Relaxed structures from a DFT study of atomic N adsorbed on bare rutile SnO2(110)

They can include metastable forms and reference structures, such as a clean host or a free molecule. Learned potentials proposed many of the starting structures, and made any amorphous part.

A slab (NO96Sn48, net moment 3 μB), relaxed in r2SCAN+rVV10 with the first 72 atoms held:
145
Lattice="11.7086 0 0 4.0184 10.9974 0 0 0 30" pbc="T T F"
O 7.163 0.916 5
O 9.784 2.749 5
O 12.405 4.582 5
O 3.318 6.415 5
O 5.939 8.248 5
O 8.56 10.081 5
Sn 5.852 0 6.164
Sn 8.473 1.833 6.164
Sn 11.095 3.666 6.164
Sn 13.716 5.498 6.164
Sn 4.628 7.331 6.164
Sn 7.25 9.164 6.164
O 9.682 0.104 6.285
O 4.644 1.728 6.286
O 12.303 1.937 6.285
O 7.265 3.561 6.286
O 3.216 3.77 6.285
O 9.886 5.394 6.286
O 5.837 5.603 6.285
O 12.507 7.226 6.286
O 8.458 7.436 6.285
O 3.42 9.059 6.286
O 11.079 9.269 6.285
O 6.041 10.892 6.286
Sn 11.706 0 6.57
Sn 2.619 1.833 6.57
Sn 5.24 3.666 6.57
Sn 7.861 5.498 6.57
Sn 10.482 7.331 6.57
Sn 13.104 9.164 6.57
O 7.163 0.916 7.616
O 9.784 2.749 7.616
O 12.405 4.582 7.616
O 3.318 6.415 7.616
O 5.939 8.248 7.616
O 8.56 10.08 7.616
O 11.706 0 8.556
O 2.619 1.833 8.556
O 5.24 3.666 8.556
O 7.861 5.499 8.556
O 10.482 7.332 8.556
O 13.103 9.165 8.556
Sn 7.163 0.916 9.634
Sn 9.784 2.749 9.634
Sn 12.405 4.582 9.634
Sn 3.317 6.415 9.634
Sn 5.939 8.248 9.634
Sn 8.56 10.081 9.634
O 9.226 0.756 9.745
O 5.099 1.077 9.744
O 11.848 2.589 9.745
O 7.72 2.91 9.744
O 2.76 4.421 9.745
O 10.341 4.743 9.744
O 5.381 6.254 9.745
O 12.962 6.576 9.744
O 8.002 8.087 9.745
O 3.875 8.409 9.744
O 10.623 9.92 9.745
O 6.496 10.242 9.744
Sn 1.308 0.916 9.898
Sn 3.929 2.749 9.898
Sn 6.551 4.582 9.898
Sn 9.172 6.415 9.898
Sn 11.793 8.248 9.898
Sn 14.414 10.081 9.898
O 11.706 0 11.166
O 2.619 1.833 11.166
O 5.24 3.666 11.166
O 7.861 5.498 11.166
O 10.482 7.331 11.166
O 13.104 9.164 11.166
O 7.169 0.92 11.727
O 9.785 2.748 11.731
O 12.399 4.578 11.727
O 3.306 6.453 11.729
O 5.918 8.278 11.739
O 8.528 10.104 11.729
Sn 5.849 0.005 12.982
Sn 8.467 1.842 12.999
Sn 11.088 3.674 12.999
Sn 13.712 5.503 12.982
Sn 4.63 7.341 13.018
Sn 7.239 9.166 13.019
O 3.18 3.837 13.102
O 5.797 5.666 13.135
O 8.412 7.495 13.135
O 11.028 9.325 13.102
Sn 11.699 0.01 13.243
O 9.648 0.164 13.18
O 4.689 1.683 13.169
Sn 2.627 1.855 13.211
O 12.258 1.989 13.18
O 7.301 3.512 13.177
O 9.919 5.343 13.177
O 12.533 7.169 13.17
O 3.449 9.023 13.223
Sn 13.08 9.165 13.211
O 6.066 10.853 13.223
Sn 5.237 3.683 13.255
Sn 7.853 5.51 13.255
Sn 10.467 7.34 13.255
O 7.18 0.898 14.348
O 9.792 2.738 14.35
O 12.416 4.559 14.349
O 3.324 6.373 14.33
O 8.598 10.06 14.33
O 5.953 8.227 14.377
O 2.633 1.977 15.224
O 12.964 9.2 15.224
O 5.215 3.739 15.289
O 7.833 5.538 15.289
O 10.422 7.38 15.289
O 11.657 0.07 15.374
Sn 7.163 0.923 16.337
Sn 9.759 2.785 16.331
Sn 12.398 4.583 16.337
Sn 3.303 6.408 16.311
Sn 8.572 10.092 16.311
Sn 5.886 8.324 16.393
O 3.817 8.387 16.354
O 6.536 10.288 16.354
Sn 1.408 1.011 16.538
Sn 14.291 10.02 16.538
O 5.129 1.046 16.568
O 7.743 2.861 16.599
O 10.379 4.704 16.599
O 12.981 6.536 16.568
O 9.229 0.818 16.703
O 11.788 2.607 16.703
Sn 3.963 2.788 16.747
O 2.705 4.482 16.681
Sn 6.536 4.627 16.741
O 5.303 6.376 16.723
Sn 9.135 6.444 16.742
O 7.915 8.203 16.723
Sn 11.744 8.229 16.747
O 10.585 9.992 16.681
O 2.629 1.794 17.859
O 5.263 3.676 17.925
O 7.87 5.486 17.914
O 10.465 7.313 17.925
O 13.136 9.142 17.859
O 4.294 10.6 18.03
N 4.984 9.613 18.442

A slab (NO96Sn48, net moment 1 μB), relaxed in r2SCAN+rVV10 with the first 72 atoms held:
145
Lattice="11.7086 0 0 4.0184 10.9974 0 0 0 30" pbc="T T F"
O 7.163 0.916 5
O 9.784 2.749 5
O 12.405 4.582 5
O 3.318 6.415 5
O 5.939 8.248 5
O 8.56 10.081 5
Sn 5.852 0 6.164
Sn 8.473 1.833 6.164
Sn 11.095 3.666 6.164
Sn 13.716 5.498 6.164
Sn 4.628 7.331 6.164
Sn 7.25 9.164 6.164
O 9.682 0.104 6.285
O 4.644 1.728 6.286
O 12.303 1.937 6.285
O 7.265 3.561 6.286
O 3.216 3.77 6.285
O 9.886 5.394 6.286
O 5.837 5.603 6.285
O 12.507 7.226 6.286
O 8.458 7.436 6.285
O 3.42 9.059 6.286
O 11.079 9.269 6.285
O 6.041 10.892 6.286
Sn 11.706 0 6.57
Sn 2.619 1.833 6.57
Sn 5.24 3.666 6.57
Sn 7.861 5.498 6.57
Sn 10.482 7.331 6.57
Sn 13.104 9.164 6.57
O 7.163 0.916 7.616
O 9.784 2.749 7.616
O 12.405 4.582 7.616
O 3.318 6.415 7.616
O 5.939 8.248 7.616
O 8.56 10.08 7.616
O 11.706 0 8.556
O 2.619 1.833 8.556
O 5.24 3.666 8.556
O 7.861 5.499 8.556
O 10.482 7.332 8.556
O 13.103 9.165 8.556
Sn 7.163 0.916 9.634
Sn 9.784 2.749 9.634
Sn 12.405 4.582 9.634
Sn 3.317 6.415 9.634
Sn 5.939 8.248 9.634
Sn 8.56 10.081 9.634
O 9.226 0.756 9.745
O 5.099 1.077 9.744
O 11.848 2.589 9.745
O 7.72 2.91 9.744
O 2.76 4.421 9.745
O 10.341 4.743 9.744
O 5.381 6.254 9.745
O 12.962 6.576 9.744
O 8.002 8.087 9.745
O 3.875 8.409 9.744
O 10.623 9.92 9.745
O 6.496 10.242 9.744
Sn 1.308 0.916 9.898
Sn 3.929 2.749 9.898
Sn 6.551 4.582 9.898
Sn 9.172 6.415 9.898
Sn 11.793 8.248 9.898
Sn 14.414 10.081 9.898
O 11.706 0 11.166
O 2.619 1.833 11.166
O 5.24 3.666 11.166
O 7.861 5.498 11.166
O 10.482 7.331 11.166
O 13.104 9.164 11.166
O 7.152 0.931 11.729
O 9.771 2.762 11.729
O 12.413 4.574 11.728
O 3.324 6.405 11.728
O 5.944 8.238 11.728
O 8.552 10.098 11.729
Sn 5.852 0.001 12.998
Sn 8.472 1.833 12.998
Sn 11.094 3.666 12.996
Sn 13.713 5.5 12.994
Sn 4.627 7.334 12.994
Sn 7.249 9.165 12.996
O 12.256 1.99 13.139
O 9.932 5.343 13.149
O 8.424 7.498 13.139
O 6.073 10.832 13.149
O 9.64 0.161 13.151
O 4.681 1.684 13.198
Sn 2.606 1.826 13.219
O 7.293 3.51 13.198
Sn 5.238 3.669 13.245
O 3.183 3.824 13.187
Sn 7.872 5.509 13.219
O 5.797 5.652 13.187
O 12.547 7.172 13.158
O 3.457 9.003 13.158
O 11.04 9.328 13.15
Sn 10.486 7.337 13.255
Sn 13.102 9.166 13.252
Sn 15.718 10.996 13.255
O 7.165 0.913 14.345
O 9.783 2.751 14.346
O 12.415 4.573 14.349
O 3.321 6.41 14.341
O 5.944 8.235 14.349
O 8.558 10.083 14.346
O 2.558 1.812 15.236
O 7.902 5.549 15.236
O 11.689 0.002 15.285
O 10.486 7.348 15.285
O 13.098 9.171 15.281
O 5.226 3.686 15.352
Sn 7.165 0.913 16.331
Sn 9.782 2.756 16.333
Sn 12.409 4.574 16.336
Sn 3.305 6.432 16.322
Sn 5.944 8.241 16.336
Sn 8.554 10.085 16.333
O 9.179 0.83 16.646
O 5.126 1.06 16.58
O 11.811 2.641 16.633
Sn 3.841 2.692 16.58
O 7.727 2.878 16.58
O 2.76 4.469 16.643
Sn 6.635 4.646 16.579
O 10.377 4.693 16.613
O 5.336 6.271 16.643
O 13 6.508 16.62
O 7.966 8.14 16.633
O 3.925 8.35 16.62
O 10.57 9.99 16.646
O 6.53 10.19 16.613
Sn 1.274 0.893 16.747
Sn 9.206 6.439 16.747
Sn 11.797 8.256 16.735
Sn 14.405 10.08 16.735
O 2.631 1.831 17.867
O 7.858 5.486 17.867
O 10.502 7.34 17.921
O 13.11 9.155 17.904
O 15.709 10.981 17.921
O 5.268 3.623 18.009
N 5.81 2.857 18.918

A slab (NO96Sn48, net moment 3 μB), relaxed in r2SCAN+rVV10 with the first 72 atoms held:
145
Lattice="11.7086 0 0 4.0184 10.9974 0 0 0 30" pbc="T T F"
O 7.163 0.916 5
O 9.784 2.749 5
O 12.405 4.582 5
O 3.318 6.415 5
O 5.939 8.248 5
O 8.56 10.081 5
Sn 5.852 0 6.164
Sn 8.473 1.833 6.164
Sn 11.095 3.666 6.164
Sn 13.716 5.498 6.164
Sn 4.628 7.331 6.164
Sn 7.25 9.164 6.164
O 9.682 0.104 6.285
O 4.644 1.728 6.286
O 12.303 1.937 6.285
O 7.265 3.561 6.286
O 3.216 3.77 6.285
O 9.886 5.394 6.286
O 5.837 5.603 6.285
O 12.507 7.226 6.286
O 8.458 7.436 6.285
O 3.42 9.059 6.286
O 11.079 9.269 6.285
O 6.041 10.892 6.286
Sn 11.706 0 6.57
Sn 2.619 1.833 6.57
Sn 5.24 3.666 6.57
Sn 7.861 5.498 6.57
Sn 10.482 7.331 6.57
Sn 13.104 9.164 6.57
O 7.163 0.916 7.616
O 9.784 2.749 7.616
O 12.405 4.582 7.616
O 3.318 6.415 7.616
O 5.939 8.248 7.616
O 8.56 10.08 7.616
O 11.706 0 8.556
O 2.619 1.833 8.556
O 5.24 3.666 8.556
O 7.861 5.499 8.556
O 10.482 7.332 8.556
O 13.103 9.165 8.556
Sn 7.163 0.916 9.634
Sn 9.784 2.749 9.634
Sn 12.405 4.582 9.634
Sn 3.317 6.415 9.634
Sn 5.939 8.248 9.634
Sn 8.56 10.081 9.634
O 9.226 0.756 9.745
O 5.099 1.077 9.744
O 11.848 2.589 9.745
O 7.72 2.91 9.744
O 2.76 4.421 9.745
O 10.341 4.743 9.744
O 5.381 6.254 9.745
O 12.962 6.576 9.744
O 8.002 8.087 9.745
O 3.875 8.409 9.744
O 10.623 9.92 9.745
O 6.496 10.242 9.744
Sn 1.308 0.916 9.898
Sn 3.929 2.749 9.898
Sn 6.551 4.582 9.898
Sn 9.172 6.415 9.898
Sn 11.793 8.248 9.898
Sn 14.414 10.081 9.898
O 11.706 0 11.166
O 2.619 1.833 11.166
O 5.24 3.666 11.166
O 7.861 5.498 11.166
O 10.482 7.331 11.166
O 13.104 9.164 11.166
O 7.178 0.901 11.729
O 9.796 2.732 11.729
O 12.414 4.563 11.729
O 3.314 6.423 11.728
O 5.933 8.256 11.728
O 8.553 10.086 11.728
Sn 8.476 1.83 12.998
Sn 11.096 3.662 12.998
Sn 2.009 5.495 12.995
Sn 4.631 7.326 12.994
Sn 7.253 9.159 12.994
Sn 9.873 10.994 12.995
O 4.693 1.673 13.136
O 7.308 3.501 13.149
O 9.927 5.332 13.149
O 12.542 7.162 13.136
O 9.655 0.152 13.2
Sn 2.634 1.836 13.219
O 12.267 1.979 13.2
O 3.185 3.829 13.151
O 5.801 5.657 13.16
O 8.419 7.488 13.16
O 3.461 9.008 13.185
Sn 13.095 9.151 13.219
O 11.035 9.317 13.151
O 6.075 10.836 13.184
Sn 4.021 10.991 13.246
Sn 5.248 3.664 13.255
Sn 7.865 5.493 13.252
Sn 10.481 7.323 13.255
O 7.165 0.912 14.345
O 9.783 2.751 14.346
O 12.408 4.579 14.345
O 3.314 6.426 14.348
O 5.936 8.251 14.341
O 8.551 10.088 14.348
O 2.686 1.846 15.236
O 13.067 9.106 15.236
O 5.262 3.657 15.285
O 7.87 5.486 15.281
O 10.483 7.308 15.285
O 4.035 10.97 15.352
Sn 7.167 0.904 16.331
Sn 9.786 2.746 16.334
Sn 12.415 4.573 16.332
Sn 3.316 6.416 16.336
Sn 5.955 8.225 16.321
Sn 8.559 10.083 16.336
O 9.222 0.779 16.572
Sn 1.402 0.968 16.579
O 5.139 1.018 16.634
O 11.827 2.601 16.572
O 7.772 2.829 16.648
O 2.731 4.467 16.61
O 10.399 4.666 16.649
O 5.335 6.307 16.618
O 13.003 6.517 16.634
O 7.969 8.149 16.618
O 3.924 8.387 16.645
O 10.591 9.963 16.61
Sn 14.333 10.011 16.578
O 6.5 10.188 16.645
Sn 3.967 2.767 16.747
Sn 6.564 4.576 16.735
Sn 9.172 6.4 16.735
Sn 11.763 8.218 16.747
O 2.609 1.829 17.867
O 5.259 3.677 17.92
O 7.859 5.502 17.904
O 10.465 7.318 17.92
O 13.11 9.172 17.867
O 11.672 0.048 18.009
N 11.119 0.839 18.889

A slab (NO96Sn48, net moment 1 μB), relaxed in r2SCAN+rVV10 with the first 72 atoms held:
145
Lattice="11.7086 0 0 4.0184 10.9974 0 0 0 30" pbc="T T F"
O 7.163 0.916 5
O 9.784 2.749 5
O 12.405 4.582 5
O 3.318 6.415 5
O 5.939 8.248 5
O 8.56 10.081 5
Sn 5.852 0 6.164
Sn 8.473 1.833 6.164
Sn 11.095 3.666 6.164
Sn 13.716 5.498 6.164
Sn 4.628 7.331 6.164
Sn 7.25 9.164 6.164
O 9.682 0.104 6.285
O 4.644 1.728 6.286
O 12.303 1.937 6.285
O 7.265 3.561 6.286
O 3.216 3.77 6.285
O 9.886 5.394 6.286
O 5.837 5.603 6.285
O 12.507 7.226 6.286
O 8.458 7.436 6.285
O 3.42 9.059 6.286
O 11.079 9.269 6.285
O 6.041 10.892 6.286
Sn 11.706 0 6.57
Sn 2.619 1.833 6.57
Sn 5.24 3.666 6.57
Sn 7.861 5.498 6.57
Sn 10.482 7.331 6.57
Sn 13.104 9.164 6.57
O 7.163 0.916 7.616
O 9.784 2.749 7.616
O 12.405 4.582 7.616
O 3.318 6.415 7.616
O 5.939 8.248 7.616
O 8.56 10.08 7.616
O 11.706 0 8.556
O 2.619 1.833 8.556
O 5.24 3.666 8.556
O 7.861 5.499 8.556
O 10.482 7.332 8.556
O 13.103 9.165 8.556
Sn 7.163 0.916 9.634
Sn 9.784 2.749 9.634
Sn 12.405 4.582 9.634
Sn 3.317 6.415 9.634
Sn 5.939 8.248 9.634
Sn 8.56 10.081 9.634
O 9.226 0.756 9.745
O 5.099 1.077 9.744
O 11.848 2.589 9.745
O 7.72 2.91 9.744
O 2.76 4.421 9.745
O 10.341 4.743 9.744
O 5.381 6.254 9.745
O 12.962 6.576 9.744
O 8.002 8.087 9.745
O 3.875 8.409 9.744
O 10.623 9.92 9.745
O 6.496 10.242 9.744
Sn 1.308 0.916 9.898
Sn 3.929 2.749 9.898
Sn 6.551 4.582 9.898
Sn 9.172 6.415 9.898
Sn 11.793 8.248 9.898
Sn 14.414 10.081 9.898
O 11.706 0 11.166
O 2.619 1.833 11.166
O 5.24 3.666 11.166
O 7.861 5.498 11.166
O 10.482 7.331 11.166
O 13.104 9.164 11.166
O 7.178 0.905 11.724
O 9.796 2.735 11.727
O 12.415 4.565 11.73
O 3.308 6.432 11.73
O 5.927 8.264 11.727
O 8.543 10.095 11.724
Sn 5.852 0 12.986
Sn 8.475 1.834 12.993
Sn 11.095 3.668 12.994
Sn 13.716 5.499 13.001
Sn 4.629 7.33 12.995
Sn 7.248 9.165 12.993
O 4.688 1.677 13.143
O 7.309 3.506 13.149
O 3.186 3.834 13.145
O 12.536 7.162 13.14
O 8.414 7.492 13.148
O 11.033 9.321 13.135
O 9.655 0.156 13.21
Sn 2.629 1.843 13.224
O 12.26 1.979 13.208
Sn 5.247 3.669 13.247
O 9.924 5.336 13.152
Sn 7.861 5.499 13.248
O 5.798 5.661 13.15
Sn 10.474 7.329 13.248
O 3.461 9.018 13.209
Sn 13.091 9.153 13.214
O 6.066 10.841 13.212
Sn 11.706 0 13.275
O 7.166 0.913 14.334
O 9.79 2.745 14.338
O 12.412 4.565 14.349
O 5.935 8.252 14.339
O 8.563 10.081 14.332
O 3.312 6.435 14.35
O 2.668 1.891 15.241
O 13.041 9.102 15.225
O 5.269 3.681 15.275
O 7.861 5.5 15.276
O 10.455 7.322 15.276
O 11.701 -0.001 15.451
Sn 7.157 0.921 16.319
Sn 9.782 2.753 16.318
Sn 12.42 4.565 16.338
Sn 3.309 6.437 16.34
Sn 5.948 8.253 16.319
Sn 8.577 10.079 16.317
O 9.199 0.789 16.575
Sn 1.453 0.998 16.632
O 5.141 1.03 16.598
O 7.769 2.847 16.624
O 2.741 4.488 16.614
O 10.394 4.675 16.61
O 5.332 6.333 16.617
O 12.988 6.514 16.612
O 7.962 8.152 16.625
O 10.592 9.971 16.605
Sn 14.27 9.996 16.587
O 6.541 10.212 16.564
O 11.813 2.6 16.663
Sn 4.001 2.802 16.73
Sn 6.569 4.601 16.73
Sn 9.158 6.4 16.731
Sn 11.727 8.197 16.732
O 3.914 8.409 16.66
O 2.692 1.88 17.877
O 5.286 3.696 17.919
O 7.865 5.499 17.911
O 10.445 7.304 17.921
O 13.056 9.123 17.858
N 0.555 0.073 18.431
O 15.055 10.894 18.452

A slab (NO96Sn48, net moment 1 μB), relaxed in r2SCAN+rVV10 with the first 72 atoms held:
145
Lattice="11.7086 0 0 4.0184 10.9974 0 0 0 30" pbc="T T F"
O 7.163 0.916 5
O 9.784 2.749 5
O 12.405 4.582 5
O 3.318 6.415 5
O 5.939 8.248 5
O 8.56 10.081 5
Sn 5.852 0 6.164
Sn 8.473 1.833 6.164
Sn 11.095 3.666 6.164
Sn 13.716 5.498 6.164
Sn 4.628 7.331 6.164
Sn 7.25 9.164 6.164
O 9.682 0.104 6.285
O 4.644 1.728 6.286
O 12.303 1.937 6.285
O 7.265 3.561 6.286
O 3.216 3.77 6.285
O 9.886 5.394 6.286
O 5.837 5.603 6.285
O 12.507 7.226 6.286
O 8.458 7.436 6.285
O 3.42 9.059 6.286
O 11.079 9.269 6.285
O 6.041 10.892 6.286
Sn 11.706 0 6.57
Sn 2.619 1.833 6.57
Sn 5.24 3.666 6.57
Sn 7.861 5.498 6.57
Sn 10.482 7.331 6.57
Sn 13.104 9.164 6.57
O 7.163 0.916 7.616
O 9.784 2.749 7.616
O 12.405 4.582 7.616
O 3.318 6.415 7.616
O 5.939 8.248 7.616
O 8.56 10.08 7.616
O 11.706 0 8.556
O 2.619 1.833 8.556
O 5.24 3.666 8.556
O 7.861 5.499 8.556
O 10.482 7.332 8.556
O 13.103 9.165 8.556
Sn 7.163 0.916 9.634
Sn 9.784 2.749 9.634
Sn 12.405 4.582 9.634
Sn 3.317 6.415 9.634
Sn 5.939 8.248 9.634
Sn 8.56 10.081 9.634
O 9.226 0.756 9.745
O 5.099 1.077 9.744
O 11.848 2.589 9.745
O 7.72 2.91 9.744
O 2.76 4.421 9.745
O 10.341 4.743 9.744
O 5.381 6.254 9.745
O 12.962 6.576 9.744
O 8.002 8.087 9.745
O 3.875 8.409 9.744
O 10.623 9.92 9.745
O 6.496 10.242 9.744
Sn 1.308 0.916 9.898
Sn 3.929 2.749 9.898
Sn 6.551 4.582 9.898
Sn 9.172 6.415 9.898
Sn 11.793 8.248 9.898
Sn 14.414 10.081 9.898
O 11.706 0 11.166
O 2.619 1.833 11.166
O 5.24 3.666 11.166
O 7.861 5.498 11.166
O 10.482 7.331 11.166
O 13.104 9.164 11.166
O 7.154 0.929 11.727
O 9.774 2.76 11.728
O 12.413 4.572 11.728
O 3.325 6.403 11.726
O 5.946 8.237 11.728
O 8.553 10.093 11.728
Sn 8.474 1.833 12.993
Sn 11.094 3.666 12.997
Sn 13.714 5.499 12.991
Sn 4.628 7.333 12.991
Sn 7.25 9.165 12.997
Sn 9.87 10.996 12.993
O 12.257 1.99 13.147
O 9.931 5.342 13.147
O 8.424 7.497 13.147
O 6.074 10.832 13.146
O 9.64 0.161 13.154
O 4.682 1.682 13.193
Sn 2.608 1.825 13.221
O 7.295 3.509 13.194
Sn 5.239 3.667 13.248
O 3.183 3.823 13.191
Sn 7.872 5.506 13.221
O 5.798 5.652 13.191
O 12.548 7.171 13.153
O 3.458 9.002 13.153
O 11.04 9.327 13.154
Sn 10.487 7.335 13.254
Sn 13.104 9.164 13.251
Sn 15.72 10.994 13.254
O 7.16 0.92 14.339
O 9.776 2.755 14.347
O 12.413 4.576 14.346
O 3.319 6.413 14.336
O 5.942 8.239 14.346
O 8.557 10.09 14.347
O 2.574 1.8 15.242
O 7.907 5.53 15.242
O 10.493 7.337 15.283
O 13.106 9.162 15.279
O 15.716 10.989 15.284
O 5.235 3.672 15.358
Sn 7.176 0.898 16.319
Sn 9.783 2.753 16.335
Sn 12.408 4.574 16.333
Sn 3.308 6.429 16.315
Sn 5.945 8.242 16.333
Sn 8.556 10.083 16.335
O 9.188 0.819 16.624
O 5.143 1.052 16.631
O 11.813 2.638 16.622
Sn 3.842 2.687 16.594
O 7.728 2.86 16.63
O 2.756 4.467 16.622
Sn 6.64 4.643 16.593
O 10.38 4.691 16.621
O 5.34 6.274 16.622
O 13.004 6.506 16.625
O 7.968 8.137 16.622
O 3.926 8.346 16.626
O 10.577 9.977 16.624
O 6.532 10.187 16.621
Sn 1.273 0.888 16.745
Sn 9.21 6.439 16.744
Sn 11.802 8.251 16.733
Sn 14.409 10.074 16.733
O 2.618 1.83 17.875
O 7.865 5.498 17.875
O 10.504 7.343 17.92
O 13.107 9.159 17.904
O 15.707 10.981 17.921
N 5.227 3.684 18.148
O 5.672 3.05 19.077

A slab (NO96Sn48, net moment 3 μB), relaxed in r2SCAN+rVV10 with the first 72 atoms held:
145
Lattice="11.7086 0 0 4.0184 10.9974 0 0 0 30" pbc="T T F"
O 7.163 0.916 5
O 9.784 2.749 5
O 12.405 4.582 5
O 3.318 6.415 5
O 5.939 8.248 5
O 8.56 10.081 5
Sn 5.852 0 6.164
Sn 8.473 1.833 6.164
Sn 11.095 3.666 6.164
Sn 13.716 5.498 6.164
Sn 4.628 7.331 6.164
Sn 7.25 9.164 6.164
O 9.682 0.104 6.285
O 4.644 1.728 6.286
O 12.303 1.937 6.285
O 7.265 3.561 6.286
O 3.216 3.77 6.285
O 9.886 5.394 6.286
O 5.837 5.603 6.285
O 12.507 7.226 6.286
O 8.458 7.436 6.285
O 3.42 9.059 6.286
O 11.079 9.269 6.285
O 6.041 10.892 6.286
Sn 11.706 0 6.57
Sn 2.619 1.833 6.57
Sn 5.24 3.666 6.57
Sn 7.861 5.498 6.57
Sn 10.482 7.331 6.57
Sn 13.104 9.164 6.57
O 7.163 0.916 7.616
O 9.784 2.749 7.616
O 12.405 4.582 7.616
O 3.318 6.415 7.616
O 5.939 8.248 7.616
O 8.56 10.08 7.616
O 11.706 0 8.556
O 2.619 1.833 8.556
O 5.24 3.666 8.556
O 7.861 5.499 8.556
O 10.482 7.332 8.556
O 13.103 9.165 8.556
Sn 7.163 0.916 9.634
Sn 9.784 2.749 9.634
Sn 12.405 4.582 9.634
Sn 3.317 6.415 9.634
Sn 5.939 8.248 9.634
Sn 8.56 10.081 9.634
O 9.226 0.756 9.745
O 5.099 1.077 9.744
O 11.848 2.589 9.745
O 7.72 2.91 9.744
O 2.76 4.421 9.745
O 10.341 4.743 9.744
O 5.381 6.254 9.745
O 12.962 6.576 9.744
O 8.002 8.087 9.745
O 3.875 8.409 9.744
O 10.623 9.92 9.745
O 6.496 10.242 9.744
Sn 1.308 0.916 9.898
Sn 3.929 2.749 9.898
Sn 6.551 4.582 9.898
Sn 9.172 6.415 9.898
Sn 11.793 8.248 9.898
Sn 14.414 10.081 9.898
O 11.706 0 11.166
O 2.619 1.833 11.166
O 5.24 3.666 11.166
O 7.861 5.498 11.166
O 10.482 7.331 11.166
O 13.104 9.164 11.166
O 7.154 0.927 11.727
O 9.793 2.739 11.728
O 12.413 4.571 11.727
O 3.323 6.403 11.728
O 5.932 8.261 11.727
O 8.551 10.093 11.727
Sn 5.853 -0.001 12.992
Sn 8.473 1.833 12.996
Sn 11.093 3.667 12.993
Sn 13.715 5.5 12.993
Sn 4.628 7.332 12.995
Sn 7.249 9.163 12.992
O 9.636 0.157 13.146
O 7.31 3.509 13.147
O 5.802 5.665 13.147
O 3.453 8.999 13.147
O 4.674 1.676 13.19
Sn 2.62 1.832 13.248
O 12.273 1.99 13.192
Sn 5.25 3.674 13.221
O 3.175 3.817 13.192
O 9.926 5.338 13.154
O 12.545 7.17 13.155
O 8.419 7.494 13.153
O 11.037 9.326 13.153
O 6.079 10.845 13.19
Sn 15.714 10.99 13.221
Sn 7.865 5.502 13.254
Sn 10.482 7.332 13.251
Sn 13.099 9.161 13.254
O 7.156 0.922 14.345
O 9.79 2.745 14.345
O 12.406 4.581 14.339
O 3.32 6.408 14.345
O 5.935 8.257 14.345
O 8.558 10.084 14.338
O 5.285 3.698 15.242
O 15.679 10.966 15.242
O 7.869 5.508 15.283
O 10.48 7.334 15.279
O 13.093 9.159 15.283
O 2.626 1.824 15.355
Sn 7.161 0.924 16.331
Sn 9.784 2.747 16.332
Sn 12.393 4.6 16.319
Sn 3.32 6.414 16.332
Sn 5.932 8.252 16.331
Sn 8.568 10.069 16.318
O 9.189 0.809 16.62
Sn 1.221 0.857 16.594
O 5.107 1.034 16.62
O 11.838 2.638 16.623
Sn 4.015 2.81 16.594
O 7.756 2.861 16.621
O 2.718 4.447 16.622
O 10.379 4.679 16.626
O 5.343 6.308 16.619
O 13.009 6.518 16.625
O 7.951 8.151 16.626
O 3.908 8.359 16.62
O 10.582 9.99 16.627
O 6.535 10.22 16.62
Sn 6.585 4.61 16.743
Sn 9.177 6.423 16.733
Sn 11.784 8.246 16.733
Sn 14.377 10.058 16.744
O 11.702 0.002 17.875
O 5.24 3.67 17.874
O 7.878 5.514 17.919
O 10.481 7.334 17.904
O 13.083 9.154 17.919
N 2.627 1.82 18.108
O 2.213 2.413 19.084
